Relaxed structures from a DFT study of an adlayer of atomic H on Al/Rh-terminated RhAl(110)

They can include metastable forms and reference structures, such as a clean host or a free molecule. Learned potentials proposed many of the starting structures, and made any amorphous part.

A slab (Al32HRh32), relaxed in rev-vdW-DF2 with the first 32 atoms held:
65
Lattice="10.3569 0 0 -3.4523 9.7646 0 0 0 22.5" pbc="T T F"
Rh 0.863 1.221 6
Al 3.452 1.221 6
Rh 6.042 1.221 6
Al 8.631 1.221 6
Al 0 3.662 6
Rh 2.589 3.662 6
Al 5.178 3.662 6
Rh 7.768 3.662 6
Rh -0.863 6.103 6
Al 1.726 6.103 6
Rh 4.315 6.103 6
Al 6.905 6.103 6
Al -1.726 8.544 6
Rh 0.863 8.544 6
Al 3.452 8.544 6
Rh 6.042 8.544 6
Al 0 0 8.114
Rh 2.589 0 8.114
Al 5.178 0 8.114
Rh 7.768 0 8.114
Rh -0.863 2.441 8.114
Al 1.726 2.441 8.114
Rh 4.315 2.441 8.114
Al 6.905 2.441 8.114
Al -1.726 4.882 8.114
Rh 0.863 4.882 8.114
Al 3.452 4.882 8.114
Rh 6.042 4.882 8.114
Rh -2.589 7.324 8.114
Al 0 7.324 8.114
Rh 2.589 7.324 8.114
Al 5.179 7.324 8.114
Rh 0.867 1.216 10.187
Al 3.451 1.221 10.249
Rh 6.035 1.226 10.187
Al 8.629 1.218 10.244
Al 0.005 3.658 10.245
Rh 2.595 3.66 10.187
Rh 7.765 3.662 10.191
Rh -0.864 6.105 10.191
Al 1.728 6.105 10.244
Rh 4.32 6.103 10.193
Al 6.907 6.101 10.249
Rh 0.856 8.549 10.187
Al 3.445 8.549 10.244
Rh 6.043 8.54 10.193
Al 5.182 3.669 10.257
Al -1.731 8.538 10.257
Rh 7.762 0.007 12.245
Rh -0.856 2.427 12.246
Rh 0.879 4.88 12.247
Rh 2.581 7.326 12.245
Rh 4.321 2.453 12.256
Rh 6.088 4.912 12.298
Rh 7.755 7.27 12.299
Rh -0.873 9.755 12.256
Al 5.179 -0.001 12.429
Al 1.726 2.442 12.425
Al -1.681 4.851 12.423
Al 3.47 4.897 12.449
Al 5.131 7.357 12.428
Al 6.897 9.743 12.449
Al 6.909 2.45 12.451
Al -0.007 7.316 12.451
H 6.574 6.336 13.371

A slab (Al32HRh32), relaxed in rev-vdW-DF2 with the first 32 atoms held:
65
Lattice="10.3569 0 0 -3.4523 9.7646 0 0 0 22.5" pbc="T T F"
Rh 0.863 1.221 6
Al 3.452 1.221 6
Rh 6.042 1.221 6
Al 8.631 1.221 6
Al 0 3.662 6
Rh 2.589 3.662 6
Al 5.178 3.662 6
Rh 7.768 3.662 6
Rh -0.863 6.103 6
Al 1.726 6.103 6
Rh 4.315 6.103 6
Al 6.905 6.103 6
Al -1.726 8.544 6
Rh 0.863 8.544 6
Al 3.452 8.544 6
Rh 6.042 8.544 6
Al 0 0 8.114
Rh 2.589 0 8.114
Al 5.178 0 8.114
Rh 7.768 0 8.114
Rh -0.863 2.441 8.114
Al 1.726 2.441 8.114
Rh 4.315 2.441 8.114
Al 6.905 2.441 8.114
Al -1.726 4.882 8.114
Rh 0.863 4.882 8.114
Al 3.452 4.882 8.114
Rh 6.042 4.882 8.114
Rh -2.589 7.324 8.114
Al 0 7.324 8.114
Rh 2.589 7.324 8.114
Al 5.179 7.324 8.114
Rh 0.866 1.218 10.191
Al 3.452 1.224 10.247
Rh 6.044 1.219 10.184
Al 8.63 1.22 10.25
Rh 2.571 3.675 10.193
Al 5.176 3.661 10.247
Rh 7.769 3.662 10.189
Rh -0.855 6.097 10.183
Rh 4.319 6.101 10.191
Al 6.907 6.106 10.243
Al -1.728 8.541 10.243
Rh 0.864 8.543 10.189
Al 3.452 8.545 10.25
Rh 6.034 8.55 10.183
Al -0.006 3.652 10.251
Al 1.733 6.112 10.251
Rh 4.321 2.438 12.245
Rh -2.582 7.319 12.235
Rh 7.768 0 12.258
Rh 9.494 2.433 12.255
Rh 0.891 4.863 12.302
Rh 6.054 4.883 12.252
Rh 2.597 7.327 12.255
Rh -0.859 9.754 12.252
Al 5.179 0 12.431
Al 6.905 2.441 12.431
Al -1.703 4.897 12.44
Al -0.005 7.298 12.439
Al 5.191 7.325 12.436
Al 6.907 9.752 12.436
Al 1.739 2.437 12.451
Al 3.461 4.872 12.45
H 0.328 5.256 13.782

A slab (Al32HRh32), relaxed in rev-vdW-DF2 with the first 32 atoms held:
65
Lattice="10.3569 0 0 -3.4523 9.7646 0 0 0 22.5" pbc="T T F"
Rh 0.863 1.221 6
Al 3.452 1.221 6
Rh 6.042 1.221 6
Al 8.631 1.221 6
Al 0 3.662 6
Rh 2.589 3.662 6
Al 5.178 3.662 6
Rh 7.768 3.662 6
Rh -0.863 6.103 6
Al 1.726 6.103 6
Rh 4.315 6.103 6
Al 6.905 6.103 6
Al -1.726 8.544 6
Rh 0.863 8.544 6
Al 3.452 8.544 6
Rh 6.042 8.544 6
Al 0 0 8.114
Rh 2.589 0 8.114
Al 5.178 0 8.114
Rh 7.768 0 8.114
Rh -0.863 2.441 8.114
Al 1.726 2.441 8.114
Rh 4.315 2.441 8.114
Al 6.905 2.441 8.114
Al -1.726 4.882 8.114
Rh 0.863 4.882 8.114
Al 3.452 4.882 8.114
Rh 6.042 4.882 8.114
Rh -2.589 7.324 8.114
Al 0 7.324 8.114
Rh 2.589 7.324 8.114
Al 5.179 7.324 8.114
Rh 0.882 1.207 10.185
Al 3.464 1.237 10.249
Rh 6.043 1.22 10.19
Al 8.636 1.221 10.246
Al 0.001 3.657 10.246
Rh 2.588 3.663 10.19
Rh 7.764 3.665 10.184
Rh -0.862 6.101 10.19
Al 1.725 6.108 10.246
Rh 4.32 6.1 10.184
Al -1.738 8.528 10.249
Al 3.447 8.543 10.246
Rh 6.04 8.545 10.19
Rh 0.844 8.557 10.184
Al 5.179 3.663 10.25
Al 6.903 6.101 10.25
Rh -0.861 2.44 12.24
Rh 2.587 7.325 12.24
Rh 2.587 0.001 12.314
Rh 7.767 0 12.253
Rh 4.32 2.448 12.257
Rh 0.863 4.883 12.253
Rh 6.041 4.882 12.259
Rh 7.762 7.316 12.257
Al 0.011 0.014 12.448
Al 1.717 2.426 12.448
Al 6.911 2.442 12.433
Al -1.725 4.876 12.433
Al 3.45 4.889 12.434
Al 0.009 7.34 12.447
Al 5.171 7.323 12.434
Al 1.713 9.751 12.447
H -0.838 9.744 13.927

A slab (Al32H4Rh32), relaxed in rev-vdW-DF2 with the first 32 atoms held:
68
Lattice="10.3569 0 0 -3.4523 9.7646 0 0 0 22.5" pbc="T T F"
Rh 0.863 1.221 6
Al 3.452 1.221 6
Rh 6.042 1.221 6
Al 8.631 1.221 6
Al 0 3.662 6
Rh 2.589 3.662 6
Al 5.178 3.662 6
Rh 7.768 3.662 6
Rh -0.863 6.103 6
Al 1.726 6.103 6
Rh 4.315 6.103 6
Al 6.905 6.103 6
Al -1.726 8.544 6
Rh 0.863 8.544 6
Al 3.452 8.544 6
Rh 6.042 8.544 6
Al 0 0 8.114
Rh 2.589 0 8.114
Al 5.178 0 8.114
Rh 7.768 0 8.114
Rh -0.863 2.441 8.114
Al 1.726 2.441 8.114
Rh 4.315 2.441 8.114
Al 6.905 2.441 8.114
Al -1.726 4.882 8.114
Rh 0.863 4.882 8.114
Al 3.452 4.882 8.114
Rh 6.042 4.882 8.114
Rh -2.589 7.324 8.114
Al 0 7.324 8.114
Rh 2.589 7.324 8.114
Al 5.179 7.324 8.114
Rh 0.865 1.224 10.192
Al 3.455 1.219 10.23
Rh 6.044 1.223 10.191
Al 8.633 1.221 10.231
Rh 2.586 3.659 10.192
Rh 7.766 3.663 10.193
Rh -0.865 6.104 10.193
Al 1.727 6.1 10.231
Rh 4.315 6.102 10.191
Al 6.903 6.104 10.232
Rh 0.862 8.541 10.191
Rh 6.042 8.545 10.191
Al -0.001 3.663 10.265
Al 5.176 3.663 10.268
Al -1.728 8.546 10.268
Al 3.452 8.544 10.27
Rh 2.652 0.04 12.284
Rh 7.822 0.044 12.287
Rh 4.299 2.369 12.284
Rh 9.469 2.376 12.284
Rh 0.916 4.928 12.284
Rh 6.066 4.945 12.287
Rh 2.566 7.258 12.287
Rh 7.717 7.28 12.287
Al 1.666 2.483 12.432
Al 6.847 2.488 12.42
Al -1.659 4.835 12.41
Al 3.505 4.834 12.427
Al -0.063 7.362 12.42
Al 5.127 7.36 12.433
Al -3.389 9.731 12.427
Al 1.789 9.72 12.418
H 3.087 1.479 13.388
H 8.279 1.486 13.391
H 7.28 5.837 13.383
H 1.359 6.346 13.391

A slab (Al32H4Rh32), relaxed in rev-vdW-DF2 with the first 32 atoms held:
68
Lattice="10.3569 0 0 -3.4523 9.7646 0 0 0 22.5" pbc="T T F"
Rh 0.863 1.221 6
Al 3.452 1.221 6
Rh 6.042 1.221 6
Al 8.631 1.221 6
Al 0 3.662 6
Rh 2.589 3.662 6
Al 5.178 3.662 6
Rh 7.768 3.662 6
Rh -0.863 6.103 6
Al 1.726 6.103 6
Rh 4.315 6.103 6
Al 6.905 6.103 6
Al -1.726 8.544 6
Rh 0.863 8.544 6
Al 3.452 8.544 6
Rh 6.042 8.544 6
Al 0 0 8.114
Rh 2.589 0 8.114
Al 5.178 0 8.114
Rh 7.768 0 8.114
Rh -0.863 2.441 8.114
Al 1.726 2.441 8.114
Rh 4.315 2.441 8.114
Al 6.905 2.441 8.114
Al -1.726 4.882 8.114
Rh 0.863 4.882 8.114
Al 3.452 4.882 8.114
Rh 6.042 4.882 8.114
Rh -2.589 7.324 8.114
Al 0 7.324 8.114
Rh 2.589 7.324 8.114
Al 5.179 7.324 8.114
Rh 0.868 1.219 10.203
Al 3.457 1.212 10.245
Rh 6.042 1.222 10.191
Al 8.628 1.228 10.248
Al -0.001 3.669 10.243
Rh 2.586 3.663 10.206
Rh 7.77 3.663 10.191
Rh -0.861 6.101 10.206
Al 1.73 6.093 10.242
Rh 4.312 6.105 10.191
Al 6.898 6.11 10.249
Rh 0.859 8.542 10.202
Al 3.456 8.538 10.25
Rh 6.044 8.543 10.194
Al -1.732 8.552 10.243
Al 5.182 3.656 10.25
Rh 7.77 0.003 12.255
Rh 4.314 2.366 12.295
Rh -0.827 2.494 12.29
Rh 0.884 4.867 12.347
Rh 6.04 4.882 12.254
Rh 2.581 7.253 12.293
Rh -2.576 7.388 12.295
Rh -0.855 9.76 12.343
Al 10.326 0.043 12.43
Al 1.724 2.444 12.393
Al 3.491 4.832 12.433
Al 8.581 4.926 12.417
Al 0.002 7.32 12.362
Al 1.767 9.716 12.418
Al 6.912 2.447 12.455
Al 5.18 7.322 12.461
H 3.129 1.446 13.383
H -0.306 3.893 13.372
H 1.391 6.339 13.375
H -1.384 8.301 13.381

A slab (Al32H4Rh32), relaxed in rev-vdW-DF2 with the first 32 atoms held:
68
Lattice="10.3569 0 0 -3.4523 9.7646 0 0 0 22.5" pbc="T T F"
Rh 0.863 1.221 6
Al 3.452 1.221 6
Rh 6.042 1.221 6
Al 8.631 1.221 6
Al 0 3.662 6
Rh 2.589 3.662 6
Al 5.178 3.662 6
Rh 7.768 3.662 6
Rh -0.863 6.103 6
Al 1.726 6.103 6
Rh 4.315 6.103 6
Al 6.905 6.103 6
Al -1.726 8.544 6
Rh 0.863 8.544 6
Al 3.452 8.544 6
Rh 6.042 8.544 6
Al 0 0 8.114
Rh 2.589 0 8.114
Al 5.178 0 8.114
Rh 7.768 0 8.114
Rh -0.863 2.441 8.114
Al 1.726 2.441 8.114
Rh 4.315 2.441 8.114
Al 6.905 2.441 8.114
Al -1.726 4.882 8.114
Rh 0.863 4.882 8.114
Al 3.452 4.882 8.114
Rh 6.042 4.882 8.114
Rh -2.589 7.324 8.114
Al 0 7.324 8.114
Rh 2.589 7.324 8.114
Al 5.179 7.324 8.114
Rh 0.86 1.218 10.192
Al 3.449 1.221 10.231
Rh 6.039 1.218 10.193
Al 8.627 1.221 10.231
Rh 2.589 3.662 10.19
Rh 7.767 3.662 10.19
Rh -0.861 6.106 10.193
Al 1.729 6.103 10.231
Rh 4.318 6.106 10.193
Al 6.907 6.103 10.231
Rh 0.863 8.544 10.193
Rh 6.041 8.544 10.193
Al 0 3.662 10.27
Al 5.178 3.662 10.27
Al -1.726 8.544 10.265
Al 3.452 8.544 10.265
Rh 2.611 0.067 12.285
Rh 7.79 0.067 12.285
Rh 4.258 2.4 12.287
Rh 9.437 2.4 12.287
Rh 0.919 4.924 12.287
Rh 6.097 4.924 12.287
Rh 2.567 7.258 12.285
Rh 7.745 7.258 12.285
Al 1.664 2.476 12.425
Al 6.843 2.475 12.425
Al -1.665 4.849 12.425
Al 3.513 4.849 12.425
Al -0.06 7.373 12.42
Al 5.118 7.373 12.42
Al -3.393 9.716 12.42
Al 1.785 9.716 12.421
H 3.813 0.949 13.387
H 8.991 0.95 13.387
H 1.365 6.375 13.387
H 6.544 6.375 13.387

A slab (Al32H4Rh32), relaxed in rev-vdW-DF2 with the first 32 atoms held:
68
Lattice="10.3569 0 0 -3.4523 9.7646 0 0 0 22.5" pbc="T T F"
Rh 0.863 1.221 6
Al 3.452 1.221 6
Rh 6.042 1.221 6
Al 8.631 1.221 6
Al 0 3.662 6
Rh 2.589 3.662 6
Al 5.178 3.662 6
Rh 7.768 3.662 6
Rh -0.863 6.103 6
Al 1.726 6.103 6
Rh 4.315 6.103 6
Al 6.905 6.103 6
Al -1.726 8.544 6
Rh 0.863 8.544 6
Al 3.452 8.544 6
Rh 6.042 8.544 6
Al 0 0 8.114
Rh 2.589 0 8.114
Al 5.178 0 8.114
Rh 7.768 0 8.114
Rh -0.863 2.441 8.114
Al 1.726 2.441 8.114
Rh 4.315 2.441 8.114
Al 6.905 2.441 8.114
Al -1.726 4.882 8.114
Rh 0.863 4.882 8.114
Al 3.452 4.882 8.114
Rh 6.042 4.882 8.114
Rh -2.589 7.324 8.114
Al 0 7.324 8.114
Rh 2.589 7.324 8.114
Al 5.179 7.324 8.114
Rh 0.864 1.217 10.191
Al 3.448 1.228 10.245
Rh 6.038 1.225 10.203
Al 8.636 1.212 10.247
Al -0.003 3.667 10.249
Rh 2.592 3.659 10.201
Al 5.179 3.658 10.246
Rh 7.767 3.661 10.192
Rh -0.86 6.102 10.191
Al 1.727 6.108 10.244
Rh 4.315 6.11 10.204
Al 6.911 6.095 10.246
Al -1.733 8.549 10.247
Rh 0.863 8.541 10.203
Al 3.453 8.54 10.241
Rh 6.038 8.544 10.193
Rh 7.767 7.32 12.249
Rh 2.596 0.068 12.294
Rh -0.864 2.441 12.252
Rh 4.29 2.46 12.349
Rh 6.009 4.832 12.29
Rh 0.896 4.938 12.292
Rh 2.583 7.33 12.343
Rh 4.273 9.718 12.288
Al 6.95 2.399 12.426
Al 1.686 2.485 12.435
Al 3.453 4.892 12.399
Al 5.225 7.281 12.437
Al -0.051 7.373 12.426
Al 1.726 9.763 12.379
Al -1.726 4.882 12.453
Al 6.896 9.758 12.458
H 3.76 0.999 13.376
H 5.489 3.429 13.371
H 1.407 6.351 13.376
H 3.774 8.306 13.374

A slab (Al32H6Rh32), relaxed in rev-vdW-DF2 with the first 32 atoms held:
70
Lattice="10.3569 0 0 -3.4523 9.7646 0 0 0 22.5" pbc="T T F"
Rh 0.863 1.221 6
Al 3.452 1.221 6
Rh 6.042 1.221 6
Al 8.631 1.221 6
Al 0 3.662 6
Rh 2.589 3.662 6
Al 5.178 3.662 6
Rh 7.768 3.662 6
Rh -0.863 6.103 6
Al 1.726 6.103 6
Rh 4.315 6.103 6
Al 6.905 6.103 6
Al -1.726 8.544 6
Rh 0.863 8.544 6
Al 3.452 8.544 6
Rh 6.042 8.544 6
Al 0 0 8.114
Rh 2.589 0 8.114
Al 5.178 0 8.114
Rh 7.768 0 8.114
Rh -0.863 2.441 8.114
Al 1.726 2.441 8.114
Rh 4.315 2.441 8.114
Al 6.905 2.441 8.114
Al -1.726 4.882 8.114
Rh 0.863 4.882 8.114
Al 3.452 4.882 8.114
Rh 6.042 4.882 8.114
Rh -2.589 7.324 8.114
Al 0 7.324 8.114
Rh 2.589 7.324 8.114
Al 5.179 7.324 8.114
Rh 0.86 1.227 10.199
Al 3.463 1.22 10.23
Rh 6.038 1.223 10.201
Al 8.641 1.221 10.233
Al -0.002 3.664 10.247
Rh 2.588 3.659 10.207
Rh 7.769 3.661 10.205
Rh -0.856 6.101 10.203
Al 1.72 6.101 10.231
Rh 4.319 6.099 10.198
Al 6.896 6.102 10.232
Rh 0.861 8.543 10.193
Rh 6.042 8.543 10.191
Al 5.179 3.659 10.252
Al -1.727 8.545 10.264
Al 3.452 8.543 10.266
Rh 7.847 0.05 12.292
Rh 2.668 0.05 12.287
Rh -0.849 2.438 12.342
Rh 4.35 2.42 12.346
Rh 0.864 4.879 12.343
Rh 6.033 4.882 12.343
Rh 2.545 7.25 12.289
Rh 7.695 7.268 12.291
Al 1.732 2.441 12.366
Al 6.904 2.447 12.383
Al -1.714 4.873 12.377
Al 3.45 4.877 12.378
Al -0.069 7.362 12.425
Al 5.116 7.351 12.435
Al -3.383 9.731 12.422
Al 1.795 9.725 12.427
H 3.102 1.47 13.4
H 8.303 1.472 13.406
H 0.323 3.437 13.378
H 4.912 3.849 13.377
H 7.245 5.852 13.405
H 1.361 6.34 13.397

A slab (Al32H6Rh32), relaxed in rev-vdW-DF2 with the first 32 atoms held:
70
Lattice="10.3569 0 0 -3.4523 9.7646 0 0 0 22.5" pbc="T T F"
Rh 0.863 1.221 6
Al 3.452 1.221 6
Rh 6.042 1.221 6
Al 8.631 1.221 6
Al 0 3.662 6
Rh 2.589 3.662 6
Al 5.178 3.662 6
Rh 7.768 3.662 6
Rh -0.863 6.103 6
Al 1.726 6.103 6
Rh 4.315 6.103 6
Al 6.905 6.103 6
Al -1.726 8.544 6
Rh 0.863 8.544 6
Al 3.452 8.544 6
Rh 6.042 8.544 6
Al 0 0 8.114
Rh 2.589 0 8.114
Al 5.178 0 8.114
Rh 7.768 0 8.114
Rh -0.863 2.441 8.114
Al 1.726 2.441 8.114
Rh 4.315 2.441 8.114
Al 6.905 2.441 8.114
Al -1.726 4.882 8.114
Rh 0.863 4.882 8.114
Al 3.452 4.882 8.114
Rh 6.042 4.882 8.114
Rh -2.589 7.324 8.114
Al 0 7.324 8.114
Rh 2.589 7.324 8.114
Al 5.179 7.324 8.114
Rh 0.866 1.218 10.197
Al 3.445 1.222 10.231
Rh 6.049 1.218 10.202
Al 8.624 1.219 10.23
Rh 2.591 3.663 10.192
Rh 7.764 3.661 10.194
Rh -0.868 6.104 10.2
Al 1.733 6.106 10.233
Rh 4.311 6.106 10.2
Al 6.913 6.101 10.231
Rh 0.866 8.546 10.206
Al 3.451 8.545 10.248
Rh 6.04 8.542 10.206
Al -0.001 3.662 10.264
Al 5.178 3.661 10.261
Al -1.725 8.542 10.254
Rh 2.573 0.008 12.342
Rh 4.242 2.386 12.287
Rh 9.452 2.366 12.287
Rh 6.11 4.937 12.287
Rh 0.906 4.957 12.289
Rh -2.559 7.306 12.346
Rh 2.578 7.337 12.344
Rh 4.317 9.761 12.341
Al 1.665 2.481 12.427
Al 6.833 2.484 12.425
Al -1.668 4.842 12.433
Al 3.52 4.837 12.417
Al 0.002 7.336 12.396
Al 5.179 7.325 12.359
Al 1.735 9.758 12.385
Al 6.899 9.76 12.377
H 3.791 0.977 13.405
H 8.26 1.465 13.393
H 2.092 5.862 13.388
H 6.55 6.35 13.399
H 3.757 8.336 13.373
H -2 8.736 13.376

A slab (Al32H6Rh32), relaxed in rev-vdW-DF2 with the first 32 atoms held:
70
Lattice="10.3569 0 0 -3.4523 9.7646 0 0 0 22.5" pbc="T T F"
Rh 0.863 1.221 6
Al 3.452 1.221 6
Rh 6.042 1.221 6
Al 8.631 1.221 6
Al 0 3.662 6
Rh 2.589 3.662 6
Al 5.178 3.662 6
Rh 7.768 3.662 6
Rh -0.863 6.103 6
Al 1.726 6.103 6
Rh 4.315 6.103 6
Al 6.905 6.103 6
Al -1.726 8.544 6
Rh 0.863 8.544 6
Al 3.452 8.544 6
Rh 6.042 8.544 6
Al 0 0 8.114
Rh 2.589 0 8.114
Al 5.178 0 8.114
Rh 7.768 0 8.114
Rh -0.863 2.441 8.114
Al 1.726 2.441 8.114
Rh 4.315 2.441 8.114
Al 6.905 2.441 8.114
Al -1.726 4.882 8.114
Rh 0.863 4.882 8.114
Al 3.452 4.882 8.114
Rh 6.042 4.882 8.114
Rh -2.589 7.324 8.114
Al 0 7.324 8.114
Rh 2.589 7.324 8.114
Al 5.179 7.324 8.114
Rh 0.861 1.224 10.199
Al 3.462 1.22 10.232
Rh 6.039 1.224 10.199
Al 8.641 1.22 10.232
Rh 2.591 3.66 10.206
Rh 7.77 3.66 10.206
Rh -0.856 6.101 10.201
Al 1.72 6.101 10.23
Rh 4.322 6.101 10.201
Al 6.899 6.101 10.23
Rh 0.862 8.541 10.192
Rh 6.04 8.541 10.192
Al 0.002 3.661 10.251
Al 5.18 3.661 10.251
Al -1.728 8.544 10.262
Al 3.451 8.544 10.262
Rh 2.669 0.048 12.288
Rh 7.847 0.048 12.288
Rh -0.823 2.416 12.346
Rh 4.355 2.415 12.346
Rh 0.887 4.861 12.344
Rh 6.066 4.861 12.344
Rh 2.552 7.244 12.287
Rh 7.73 7.244 12.287
Al 1.733 2.442 12.387
Al 6.912 2.442 12.387
Al -1.719 4.873 12.378
Al 3.459 4.873 12.378
Al -0.061 7.36 12.43
Al 5.117 7.36 12.43
Al -3.38 9.72 12.425
Al 1.798 9.72 12.425
H 3.139 1.452 13.405
H 8.318 1.452 13.404
H -0.254 3.84 13.371
H 4.925 3.84 13.371
H 1.379 6.335 13.392
H 6.557 6.335 13.392

A slab (Al32H6Rh32), relaxed in rev-vdW-DF2 with the first 32 atoms held:
70
Lattice="10.3569 0 0 -3.4523 9.7646 0 0 0 22.5" pbc="T T F"
Rh 0.863 1.221 6
Al 3.452 1.221 6
Rh 6.042 1.221 6
Al 8.631 1.221 6
Al 0 3.662 6
Rh 2.589 3.662 6
Al 5.178 3.662 6
Rh 7.768 3.662 6
Rh -0.863 6.103 6
Al 1.726 6.103 6
Rh 4.315 6.103 6
Al 6.905 6.103 6
Al -1.726 8.544 6
Rh 0.863 8.544 6
Al 3.452 8.544 6
Rh 6.042 8.544 6
Al 0 0 8.114
Rh 2.589 0 8.114
Al 5.178 0 8.114
Rh 7.768 0 8.114
Rh -0.863 2.441 8.114
Al 1.726 2.441 8.114
Rh 4.315 2.441 8.114
Al 6.905 2.441 8.114
Al -1.726 4.882 8.114
Rh 0.863 4.882 8.114
Al 3.452 4.882 8.114
Rh 6.042 4.882 8.114
Rh -2.589 7.324 8.114
Al 0 7.324 8.114
Rh 2.589 7.324 8.114
Al 5.179 7.324 8.114
Rh 0.867 1.223 10.206
Al 3.458 1.212 10.23
Rh 6.042 1.223 10.193
Al 8.632 1.225 10.233
Al -0.003 3.663 10.25
Rh 2.584 3.663 10.2
Rh 7.77 3.655 10.2
Rh -0.859 6.105 10.205
Al 1.732 6.094 10.23
Rh 4.316 6.105 10.193
Al 6.906 6.107 10.233
Al -1.729 8.546 10.25
Rh 0.858 8.546 10.2
Rh 6.044 8.537 10.2
Al 5.177 3.662 10.264
Al 3.451 8.544 10.264
Rh 7.828 0.062 12.288
Rh -0.859 2.44 12.342
Rh 4.294 2.353 12.287
Rh 0.874 4.869 12.34
Rh 6.101 4.944 12.288
Rh 2.568 7.235 12.287
Rh -2.585 7.322 12.341
Rh -0.852 9.751 12.34
Al 1.73 2.435 12.37
Al 6.846 2.488 12.437
Al 3.514 4.834 12.417
Al -1.714 4.878 12.383
Al 0.004 7.318 12.37
Al 5.12 7.37 12.438
Al 1.788 9.716 12.417
Al -3.44 9.76 12.383
H 3.094 1.465 13.404
H 8.279 1.482 13.397
H 0.33 3.427 13.376
H 1.367 6.347 13.404
H 6.553 6.364 13.397
H -1.396 8.309 13.376

A slab (Al32H8Rh32), relaxed in rev-vdW-DF2 with the first 32 atoms held:
72
Lattice="10.3569 0 0 -3.4523 9.7646 0 0 0 22.5" pbc="T T F"
Rh 0.863 1.221 6
Al 3.452 1.221 6
Rh 6.042 1.221 6
Al 8.631 1.221 6
Al 0 3.662 6
Rh 2.589 3.662 6
Al 5.178 3.662 6
Rh 7.768 3.662 6
Rh -0.863 6.103 6
Al 1.726 6.103 6
Rh 4.315 6.103 6
Al 6.905 6.103 6
Al -1.726 8.544 6
Rh 0.863 8.544 6
Al 3.452 8.544 6
Rh 6.042 8.544 6
Al 0 0 8.114
Rh 2.589 0 8.114
Al 5.178 0 8.114
Rh 7.768 0 8.114
Rh -0.863 2.441 8.114
Al 1.726 2.441 8.114
Rh 4.315 2.441 8.114
Al 6.905 2.441 8.114
Al -1.726 4.882 8.114
Rh 0.863 4.882 8.114
Al 3.452 4.882 8.114
Rh 6.042 4.882 8.114
Rh -2.589 7.324 8.114
Al 0 7.324 8.114
Rh 2.589 7.324 8.114
Al 5.179 7.324 8.114
Rh 0.866 1.221 10.207
Al 3.455 1.222 10.24
Rh 6.043 1.219 10.203
Al 8.635 1.219 10.242
Al 0.003 3.661 10.237
Rh 2.588 3.663 10.21
Al 5.179 3.659 10.24
Rh 7.769 3.662 10.203
Rh -0.861 6.102 10.206
Al 1.728 6.101 10.237
Rh 4.316 6.1 10.207
Al 6.904 6.105 10.241
Al -1.728 8.544 10.241
Rh 0.863 8.543 10.203
Al 3.455 8.541 10.242
Rh 6.045 8.542 10.207
Rh -0.842 2.424 12.34
Rh 4.354 2.414 12.341
Rh 0.882 4.868 12.341
Rh 6.052 4.871 12.338
Rh 2.613 7.309 12.34
Rh 7.753 7.334 12.344
Rh 4.342 9.745 12.344
Rh -0.849 9.758 12.338
Al 1.728 2.444 12.389
Al 6.908 2.438 12.374
Al -1.721 4.876 12.351
Al 3.45 4.88 12.389
Al 0.008 7.321 12.351
Al 5.184 7.312 12.401
Al -3.44 9.763 12.401
Al 1.73 9.762 12.373
H 3.134 1.441 13.386
H 8.336 1.431 13.386
H -0.32 3.889 13.38
H 4.864 3.889 13.386
H 7.253 5.846 13.384
H 1.405 6.329 13.38
H -1.368 8.302 13.384
H 3.156 8.751 13.386

A slab (Al32H8Rh32), relaxed in rev-vdW-DF2 with the first 32 atoms held:
72
Lattice="10.3569 0 0 -3.4523 9.7646 0 0 0 22.5" pbc="T T F"
Rh 0.863 1.221 6
Al 3.452 1.221 6
Rh 6.042 1.221 6
Al 8.631 1.221 6
Al 0 3.662 6
Rh 2.589 3.662 6
Al 5.178 3.662 6
Rh 7.768 3.662 6
Rh -0.863 6.103 6
Al 1.726 6.103 6
Rh 4.315 6.103 6
Al 6.905 6.103 6
Al -1.726 8.544 6
Rh 0.863 8.544 6
Al 3.452 8.544 6
Rh 6.042 8.544 6
Al 0 0 8.114
Rh 2.589 0 8.114
Al 5.178 0 8.114
Rh 7.768 0 8.114
Rh -0.863 2.441 8.114
Al 1.726 2.441 8.114
Rh 4.315 2.441 8.114
Al 6.905 2.441 8.114
Al -1.726 4.882 8.114
Rh 0.863 4.882 8.114
Al 3.452 4.882 8.114
Rh 6.042 4.882 8.114
Rh -2.589 7.324 8.114
Al 0 7.324 8.114
Rh 2.589 7.324 8.114
Al 5.179 7.324 8.114
Rh 0.861 1.217 10.207
Al 3.449 1.223 10.241
Rh 6.039 1.217 10.207
Al 8.628 1.223 10.241
Al 0.003 3.659 10.241
Rh 2.592 3.665 10.207
Al 5.182 3.659 10.241
Rh 7.77 3.665 10.207
Rh -0.865 6.099 10.207
Al 1.723 6.105 10.241
Rh 4.313 6.099 10.207
Al 6.901 6.105 10.241
Al -1.723 8.542 10.241
Rh 0.866 8.547 10.207
Al 3.455 8.542 10.241
Rh 6.044 8.547 10.207
Rh 2.589 0 12.338
Rh 7.768 0 12.338
Rh -0.863 2.441 12.338
Rh 4.315 2.441 12.338
Rh 0.863 4.882 12.338
Rh 6.041 4.882 12.338
Rh -2.589 7.323 12.338
Rh 2.589 7.323 12.338
Al 0 0 12.374
Al 5.179 0 12.374
Al 1.726 2.441 12.375
Al 6.905 2.441 12.375
Al -1.726 4.882 12.374
Al 3.452 4.882 12.374
Al 0 7.323 12.375
Al 5.179 7.323 12.375
H 3.811 0.967 13.392
H 8.989 0.967 13.393
H -0.358 3.916 13.392
H 4.82 3.915 13.392
H 2.085 5.85 13.392
H 7.263 5.85 13.393
H -2.084 8.797 13.392
H 3.094 8.797 13.392
